Relaxed structures: amorphous In60Zn32Sn8 oxide

A learned potential made each cell by melting and quenching, and DFT then relaxed it at 0 K.

A cell of the glass, with its volume free (In26O59Sn3Zn14), relaxed in r2SCAN+rVV10:
102
Lattice="10.9402 0 0 0 10.9402 0 0 0 10.9402" pbc="T T T"
In 3.698 9.994 0.025
O 10.852 6.446 0.172
O 8.61 10.056 0.307
O 3.347 1.026 0.408
O 0.372 9.289 0.432
In 4.367 5.346 0.498
O 2.991 8.191 0.509
O 7.907 7.363 0.592
Zn 7.445 5.493 0.725
In 9.212 2.541 0.821
O 5.619 9.804 0.756
In 9.766 7.994 1.242
O 7.281 1.638 1.273
In 0.88 4.806 1.271
Zn 6.436 8.296 1.527
O 4.458 3.817 1.8
O 4.955 6.849 1.894
O 10.01 1.091 2.151
O 1.739 3.057 2.161
Zn 0.326 10.29 2.215
Zn 8.396 10.846 2.242
Zn 3.011 1.361 2.251
O 10.049 3.865 2.365
O 7.008 4.862 2.461
In 6.049 2.698 2.616
In 3.226 7.939 2.61
O 2.044 5.895 2.718
O 9.597 9.349 2.834
O 9.754 6.654 3.106
O 1.51 0.541 3.242
O 1.392 8.672 3.256
O 6.898 7.919 3.436
In 0.24 2.262 3.516
In 3.056 4.034 3.455
O 3.967 9.847 3.458
Sn 5.78 6.163 3.63
O 4.288 1.949 3.655
In 8.787 4.823 3.732
Zn 0.598 6.984 3.759
O 7.225 10.719 3.811
Zn 8.811 8.175 4.116
O 7.276 2.837 4.369
O 4.692 4.684 4.498
O 4.313 7.339 4.477
In 5.72 9.403 4.526
In 2.116 10.089 4.702
Zn 8.103 1.099 4.835
O 1.489 3.568 4.974
O 7.168 5.579 4.974
O 9.966 1.837 5.206
Zn 4.429 0.991 5.324
O 9.609 4.865 5.655
O 1.05 6.999 5.692
In 6.053 3.832 5.859
O 9.06 7.932 6.047
O 0.343 9.777 5.975
O 2.541 0.802 6.073
In 3.157 7.065 6.177
O 3.163 9.168 6.325
O 5.633 10.769 6.325
In 0.577 5.043 6.446
O 6.339 8.239 6.377
Zn 10.392 0.447 6.512
Zn 9.206 3.137 6.509
In 2.682 2.818 6.572
In 7.558 6.494 6.735
O 8.367 0.462 6.779
O 4.746 2.457 6.757
O 2.713 5.003 6.911
Sn 10.874 8.179 7.152
In 7.857 9.483 7.198
Zn 6.575 1.3 7.406
O 7.487 3.113 7.357
O 5.797 5.294 7.417
In 4.82 9.213 7.726
Zn 2.122 10.459 7.67
O 10.584 3.63 7.886
O 0.458 0.543 8.235
O 0.207 6.387 8.161
O 3.796 7.375 8.2
O 9.474 9.009 8.431
In 3.932 5.348 8.58
O 1.22 8.882 8.614
O 2.347 2.611 8.661
O 8.192 6.125 8.656
O 3.722 10.623 8.936
O 6.606 9.257 8.967
In 6.788 4.22 9.055
Sn 0.432 2.328 9.184
O 6.162 1.396 9.294
In 4.104 1.817 9.54
In 9.949 5.257 9.483
O 4.777 3.786 9.706
Zn 7.136 7.541 9.71
In 10.29 10.289 9.857
O 9.826 1.407 10.091
In 1.573 7.471 10.082
O 5.999 5.977 10.279
O 2.594 5.597 10.363
O 8.334 4.142 10.55
In 6.924 0.031 10.588
O 0.124 3.728 10.593

A cell of the glass, with its volume free (In24O57Sn4Zn13), relaxed in r2SCAN+rVV10:
98
Lattice="10.8523 0 0 0 10.8523 0 0 0 10.8523" pbc="T T T"
Sn 4.529 6.601 0.071
Sn 9.714 6.613 0.109
Zn 7.023 8.806 0.114
In 10.307 3.145 0.314
In 1.737 8.181 0.251
O 10.547 8.604 0.544
O 8.323 2.109 0.622
O 5.241 4.843 0.835
In 7.197 3.893 0.92
In 4.128 10.577 1.003
O 2.823 6.554 1.226
O 8.203 7.57 1.282
Zn 1.798 4.888 1.5
O 0.097 6.014 1.632
O 5.154 7.83 1.711
O 2.522 9.44 1.851
O 10.35 0.017 2.147
In 9.345 9.039 2.323
In 8.573 1.208 2.404
O 10.19 3.284 2.399
O 7.89 5.097 2.554
O 7.588 10.26 2.567
O 6.217 2.991 2.694
Zn 4.736 4.286 2.694
In 6.714 6.792 2.652
O 4.608 0.521 2.809
O 2.892 3.836 2.816
Zn 3.399 7.912 2.801
Zn 1.265 10.57 2.949
In 9.856 5.344 3.257
Zn 3.409 1.912 3.479
O 1.551 1.457 3.725
In 5.953 10.056 3.781
O 10.007 7.623 3.86
O 5.509 5.594 4.004
O 7.078 8.105 4.218
O 8.573 2.069 4.258
In 10.724 2.419 4.25
O 2.61 6.776 4.278
In 7.133 3.893 4.372
Zn 2.4 4.848 4.443
O 4.321 8.91 4.436
O 0.432 4.493 4.729
O 1.404 9.734 4.756
Zn 4.692 7.052 4.975
O 8.602 5.272 5.116
In 1.029 7.694 5.225
O 3.675 1.269 5.38
Sn 8.653 7.974 5.441
Zn 3.213 10.243 5.411
O 9.298 9.894 5.452
O 3.619 4.076 5.731
O 6.308 10.765 5.739
In 8.202 0.845 6.047
O 6.712 2.739 6.075
O 10.235 1.587 6.229
Zn 5.26 1.523 6.441
In 10.158 4.851 6.522
O 10.192 6.995 6.478
In 0.259 10.462 6.536
In 2.526 2.55 6.622
Zn 5.767 9.217 6.84
O 4.87 7.315 6.906
O 7.456 8.257 7.017
O 1.299 8.652 7.122
In 4.318 5.243 7.278
O 2.386 6.168 7.361
O 3.992 9.976 7.444
O 1.553 0.958 7.55
O 1.004 3.766 7.528
O 6.305 5.024 7.781
In 3.112 8.074 7.906
O 9.266 3.811 8.029
O 7.616 1.158 8.086
O 4.102 2.238 8.092
Zn 10.617 2.253 8.088
In 7.302 3.251 8.057
Zn 10.549 7.937 8.253
O 10.057 9.855 8.293
In 7.189 6.746 8.364
In 2.999 0.38 8.908
In 1.635 5.112 9.035
O 8.973 7.2 9.215
O 3.792 5.085 9.444
O 0.641 6.798 9.741
O 10.535 1.528 9.876
O 3.505 8.049 9.927
O 6.351 2.871 9.977
O 1.582 10.059 10.026
In 7.212 0.847 10.094
In 4.298 3.154 10.092
O 6.211 7.238 10.072
Sn 10.412 10.392 10.167
O 5.749 10.292 10.623
O 3.477 1.366 10.717
O 1.378 3.908 10.715
O 8.492 10.185 10.73
O 8.938 4.743 10.78

A cell of the glass, with its volume free (In26O59Sn3Zn14), relaxed in r2SCAN+rVV10:
102
Lattice="11.0175 0 0 0 11.0175 0 0 0 11.0175" pbc="T T T"
O 4.944 0.936 0.22
O 0.69 9.641 0.265
O 1.275 6.689 0.44
O 9.442 8.185 0.414
O 3.354 9.33 0.406
O 7.152 6.541 0.551
In 6.931 1.263 0.828
In 3.555 2.498 0.864
O 0.278 2.911 1.043
Zn 5.629 7.761 0.957
O 9.764 5.368 1.14
O 8.876 0.189 1.182
O 8.188 2.897 1.173
O 2.745 4.406 1.47
In 0.676 4.902 1.607
O 5.548 4.104 1.744
In 1.95 8.285 1.677
In 4.365 10.642 1.845
In 10.185 9.678 1.884
In 8.704 6.889 1.971
In 9.929 1.845 2.167
O 3.191 1.262 2.518
O 6.223 0.372 2.56
O 5.403 8.66 2.604
In 7.366 3.711 2.918
O 0.036 0.245 2.958
O 2.939 6.85 3.028
O 0.26 8.155 3.018
O 8.564 8.707 3.032
In 4.142 4.976 3.107
O 2.877 9.648 3.154
O 8.197 5.598 3.552
O 0.491 5.015 3.677
In 6.908 9.889 3.753
In 1.886 0.418 3.938
O 9.124 2.825 3.852
Sn 4.033 8.265 4.154
O 6.008 4.188 4.383
O 3.34 3.615 4.464
In 1.101 6.862 4.581
Zn 9.669 5.012 4.769
O 4.822 6.505 4.831
In 9.54 8.777 4.989
In 1.421 3.771 5.131
In 6.828 5.991 5.124
O 8.395 10.534 5.059
O 5.325 9.431 5.183
O 0.878 1.75 5.319
O 5.88 1.327 5.446
Zn 9.907 2.236 5.536
O 10.215 6.855 5.498
O 2.544 8.025 5.549
In 4.924 3.081 5.736
O 7.685 7.828 5.726
O 2.809 10.917 5.866
O 10.568 4.011 6.198
Zn 4.676 0.072 6.348
Zn 7.389 0.59 6.311
O 1.878 5.496 6.27
O 10.98 9.603 6.282
O 7.917 5.033 6.616
Zn 3.626 6.284 6.607
Zn 1.994 1.386 7.032
In 6.255 8.57 7.033
O 8.957 1.468 7.051
In 1.972 9.343 7.051
Zn 8.964 6.664 7.184
O 3.838 2.149 7.318
O 4.848 4.7 7.32
O 4.444 7.721 7.589
O 6.252 10.549 7.575
In 10.17 10.814 7.75
In 0.435 4.961 7.943
Zn 6.639 5.204 8.109
O 1.488 2.997 8.212
O 1.211 0.019 8.274
O 7.24 7.105 8.323
Sn 3.431 3.73 8.499
O 10.342 6.62 8.557
In 8.474 2.514 8.837
O 3.826 10.313 8.875
O 2.33 5.353 9.015
O 1.886 8.524 9.044
O 9.291 9.375 9.05
O 10.066 3.853 9.379
O 10.034 1.101 9.484
Zn 5.608 10.976 9.456
O 7.255 4.161 9.65
In 4.129 8.247 9.551
O 7.334 0.974 9.788
In 0.499 2.404 10.037
In 0.074 7.866 10.03
In 7.838 8.018 10.045
Sn 2.167 10.472 10.05
O 4.299 3.695 10.26
Zn 8.909 10.784 10.324
O 6.065 9.088 10.408
O 2.211 1.37 10.617
Zn 8.817 4.49 10.826
O 4.535 6.602 10.827
Zn 2.885 5.61 10.861
Zn 5.826 4.912 10.976

A cell of the glass, with its volume free (In24O57Sn4Zn13), relaxed in r2SCAN+rVV10:
98
Lattice="10.7873 0 0 0 10.7873 0 0 0 10.7873" pbc="T T T"
In 6.792 0.706 0.039
In 0.338 2.807 0.142
In 4.039 3.187 0.37
O 4.985 5.466 0.377
Zn 9.502 5.622 0.429
Zn 6.8 6.357 0.401
In 1.302 7.842 0.51
O 10.767 0.901 0.801
O 7.908 4.583 0.839
O 0.502 5.898 0.789
Zn 1.768 0.316 0.95
O 5.956 2.415 0.954
O 8.017 10.251 1.259
O 5.281 10.502 1.389
O 10.462 8.797 1.452
O 2.551 9.427 1.531
O 3.192 1.53 1.637
Zn 9.532 0.46 2.149
O 2.983 4.316 2.093
O 7.499 7.207 2.078
O 0.388 3.469 2.192
O 2.384 6.94 2.2
In 6.498 9.024 2.224
In 4.325 5.948 2.322
In 7.171 3.329 2.398
Sn 1.176 5.333 2.601
O 4.791 7.914 2.843
Zn 2.148 2.533 2.923
O 8.734 2.069 2.965
In 4.65 0.823 3.144
O 5.838 4.81 3.286
In 9.961 8.417 3.392
Sn 2.888 8.586 3.415
O 10.642 6.47 3.697
O 6.245 2.05 3.934
In 7.357 6.242 3.935
O 9.513 10.469 3.934
O 6.455 10.118 4.035
In 10.131 3.136 4.132
O 1.057 9.029 4.207
O 3.596 2.364 4.307
O 8.388 4.491 4.38
O 3.617 10.209 4.369
O 0.945 1.788 4.478
O 1.115 4.46 4.56
O 2.891 7.037 4.75
O 8.297 7.988 4.665
In 7.835 0.833 4.775
In 5.143 3.596 4.918
In 0.524 10.735 5.257
O 5.868 6.707 5.419
Zn 2.245 3.096 5.519
In 6.384 8.766 5.6
In 0.819 6.281 5.666
O 9.071 2.213 5.983
O 3.734 4.652 6.031
Zn 9.086 8.758 6.295
Zn 3.637 10.341 6.305
Sn 4.039 6.689 6.365
In 8.258 4.074 6.452
O 9.8 10.425 6.622
O 6.27 3.363 6.68
O 6.921 0.183 6.757
O 10.122 5.049 6.946
O 10.548 7.671 6.867
O 4.702 8.732 6.943
O 1.763 10.336 7.071
O 3.754 1.247 7.249
O 2.193 6.722 7.278
O 1.824 3.148 7.4
O 7.636 7.987 7.388
In 5.695 1.628 7.901
In 8.938 0.858 7.973
Zn 3.382 4.172 7.979
Zn 0.067 3.651 8.068
In 1.435 8.506 8.112
O 4.585 5.934 8.193
Zn 5.962 4.644 8.3
O 7.808 4.987 8.332
In 9.237 6.652 8.268
Sn 2.046 1.308 8.437
In 6.407 9.127 8.593
O 0.002 1.692 8.681
O 4.778 3.271 9.091
O 7.545 2.013 9.151
O 8.143 10.176 9.343
O 5.372 0.039 9.369
O 10.774 8.126 9.542
O 10.019 4.134 9.81
O 2.822 8.011 9.83
O 2.331 10.698 9.83
Zn 8.075 3.696 9.883
Zn 4.276 6.763 9.879
O 2.236 2.801 10.029
O 8.436 6.999 10.212
O 5.662 8.184 10.347
In 9.155 8.976 10.671
In 4.013 9.675 10.668

A cell of the glass, with its volume free (In26O59Sn3Zn14), relaxed in r2SCAN+rVV10:
102
Lattice="10.997 0 0 0 10.997 0 0 0 10.997" pbc="T T T"
Zn 7.047 4.199 0.033
O 0.889 9.303 0.004
O 9.421 0.237 0.241
O 6.459 10.304 0.396
O 1.035 1.525 0.527
In 3.99 3.994 0.521
In 5.844 1.343 0.612
In 9.846 6.292 0.555
In 4.736 9.013 0.769
O 7.65 2.525 0.984
O 2.199 4.307 1.32
O 10.393 4.312 1.321
O 7.959 5.352 1.255
O 2.872 7.494 1.433
In 8.472 9.756 1.416
Zn 6.631 6.681 1.591
Zn 10.657 0.895 1.739
O 2.957 10.229 1.701
O 4.41 2.15 1.902
Sn 1.297 8.813 1.938
O 5.081 5.108 2.037
O 0.035 7.223 1.985
O 8.018 7.931 2.476
O 10.548 9.986 2.456
In 8.756 3.687 2.559
O 5.314 8.043 2.569
Zn 3.196 0.834 2.79
Zn 5.406 3.346 3.035
In 3.737 6.42 3
O 7.326 10.599 3.042
Zn 2.035 3.773 3.149
O 9.685 1.769 3.263
Zn 0.098 5.883 3.352
O 1.851 2.028 3.756
Sn 6.805 8.803 3.77
O 7.124 2.948 3.89
O 1.96 5.534 3.896
O 1.694 8.788 3.903
O 9.548 4.974 3.966
Zn 7.864 1.11 4.122
In 10.396 9.113 4.351
O 3.974 0.203 4.475
O 4.388 3.481 4.686
Zn 3.462 9.4 4.794
In 0.079 1.704 4.882
O 3.826 7.269 4.883
O 6.773 5.973 4.97
O 10.801 7.234 5.086
O 8.388 8.601 5.165
In 8.813 6.375 5.323
O 5.729 8.991 5.424
O 10.695 10.738 5.514
In 3.479 1.852 5.595
In 6.243 4.006 5.598
In 1.852 7.063 5.568
O 7.696 0.288 5.948
In 5.374 6.929 6.298
O 1.623 1.525 6.479
O 10.065 2.6 6.496
O 2.458 9.047 6.503
Sn 7.217 9.498 6.787
O 9.705 5.565 6.982
O 7.422 3.214 7.118
O 5.054 4.995 7.082
In 0.907 10.343 7.149
O 1.707 5.814 7.255
In 8.616 1.373 7.416
O 7.149 7.544 7.442
O 4.257 2.557 7.52
O 5.62 10.241 7.891
In 3.222 4.582 7.974
O 4.291 7.345 8.031
In 0.452 2.363 8.051
O 0.075 8.658 8.223
In 3.779 9.334 8.164
In 8.629 4.52 8.333
In 10.978 6.594 8.263
O 10.452 0.506 8.393
Zn 5.997 3.059 8.516
O 8.2 9.729 8.617
O 2.339 10.934 8.63
Zn 3.521 1.525 8.892
O 7.395 1.513 9.174
O 2.024 3.15 9.174
O 6.806 4.948 9.269
Zn 5.343 6.282 9.277
O 9.971 3.209 9.463
O 9.209 6.218 9.521
In 7.737 7.717 9.463
Zn 6.616 10.723 9.459
In 10.175 9.831 9.753
O 3.692 5.402 9.931
O 0.734 5.927 10.175
O 3.429 8.833 10.17
O 4.241 0.591 10.399
O 5.421 3.08 10.426
In 2.421 7.031 10.446
Zn 8.844 1.915 10.496
O 6.062 7.458 10.773
In 2.25 10.918 10.783
In 0.752 3.618 10.94
O 9.094 8.387 10.94
